Relaxed point defects in Zr3BN (Cmcm)

Each is one defect in a periodic cell, named by the atoms that it adds and removes. Nearby atoms may have rearranged, and its site needn't be the most stable one. Unless it was free, the lattice is the bulk crystal's, which may come from another functional.

One Zr vacancy (B12N12Zr35), relaxed in r2SCAN:
59
Lattice="-10.0639 0 0 5.032 5.3585 8.3607 0 21.4339 16.7214" pbc="T T T"
B -5.032 2.571 2.076
B -8.329 2.497 2.328
B -1.734 2.497 2.328
Zr 0 3.877 3.519
Zr -6.713 3.894 3.633
Zr -3.351 3.894 3.633
Zr -1.674 4.543 6.257
Zr 1.674 4.543 6.257
Zr -5.032 4.579 6.277
Zr -6.729 6.837 7.779
Zr -3.335 6.837 7.779
Zr 0 6.82 7.814
N -1.686 5.383 8.354
N 1.686 5.383 8.354
N -5.032 5.451 8.364
N 0 10.694 8.361
Zr -1.719 9.265 8.96
Zr 1.719 9.265 8.96
Zr -6.736 11.542 10.429
Zr -3.327 11.542 10.429
Zr 0 11.53 10.435
B -5.032 13.271 10.421
B -8.383 13.312 10.455
B -1.681 13.312 10.455
Zr -6.709 14.612 11.992
Zr -3.355 14.612 11.992
Zr 0 14.595 12.007
N -3.359 10.704 12.528
N 0 10.702 12.525
N 3.359 10.704 12.528
N -8.39 16.053 12.581
N -5.032 16.063 12.552
N -1.674 16.053 12.581
Zr -5.032 12.147 13.076
Zr -1.681 12.161 13.068
Zr 1.681 12.161 13.068
B 0 13.427 14.408
B -3.343 13.49 14.646
B 3.343 13.49 14.646
Zr -5.032 15.233 14.648
Zr -1.635 15.223 14.684
Zr 1.635 15.223 14.684
Zr -6.681 17.555 16.142
Zr -3.383 17.555 16.142
Zr 0 17.454 16.222
N -1.773 16.148 16.707
N 1.773 16.148 16.707
Zr -5.032 19.999 17.281
Zr -1.668 19.997 17.261
Zr 1.668 19.997 17.261
Zr -6.701 22.233 18.832
Zr -3.363 22.233 18.832
Zr 0 22.248 18.839
Zr -5.032 22.856 21.515
Zr -1.684 22.885 21.459
Zr 1.684 22.885 21.459
B 0 24.232 22.942
B -3.36 24.23 23
B 3.36 24.23 23

One N vacancy (B12N11Zr36), relaxed in r2SCAN:
59
Lattice="-10.0639 0 0 5.032 5.3585 8.3607 0 21.4339 16.7214" pbc="T T T"
N -6.695 0 0
N -3.369 0 0
B -8.379 2.614 2.124
B -5.032 2.595 2.105
B -1.685 2.614 2.124
Zr -6.709 3.91 3.637
Zr -3.355 3.91 3.637
Zr 0 3.908 3.633
N -8.387 5.365 4.192
N -5.032 5.364 4.209
N -1.677 5.365 4.192
Zr -5.032 4.494 6.271
Zr -1.675 4.529 6.277
Zr 1.675 4.529 6.277
Zr 0 6.814 7.8
Zr -6.772 6.862 7.802
Zr -3.292 6.862 7.802
N -6.706 10.717 8.361
N -3.358 10.717 8.361
N 0 10.717 8.361
Zr -5.032 9.233 8.91
Zr -1.681 9.26 8.917
Zr 1.681 9.26 8.917
B -8.39 13.295 10.437
B -5.032 13.303 10.391
B -1.674 13.295 10.437
Zr -6.706 11.534 10.455
Zr -3.358 11.534 10.455
Zr 0 11.533 10.456
Zr -6.709 14.613 11.963
Zr -3.354 14.613 11.963
Zr 0 14.62 11.964
Zr -5.032 12.172 13.118
Zr -1.678 12.179 13.119
Zr 1.678 12.179 13.119
B -3.358 13.498 14.645
B 3.358 13.498 14.645
Zr -5.032 15.26 14.626
Zr -1.674 15.258 14.628
Zr 1.674 15.258 14.628
B 0 13.489 14.692
Zr -6.713 17.532 16.165
Zr -3.351 17.532 16.165
Zr 0 17.559 16.172
Zr -1.74 19.931 17.281
Zr 1.74 19.931 17.281
Zr -5.032 19.978 17.282
Zr -6.707 22.263 18.805
Zr -3.357 22.263 18.805
Zr 0 22.298 18.811
N -3.355 21.427 20.89
N 0 21.428 20.873
N 3.355 21.427 20.89
Zr -5.032 22.884 21.449
Zr -1.677 22.883 21.446
Zr 1.677 22.883 21.446
B -3.347 24.178 22.958
B 0 24.198 22.977
B 3.347 24.178 22.958
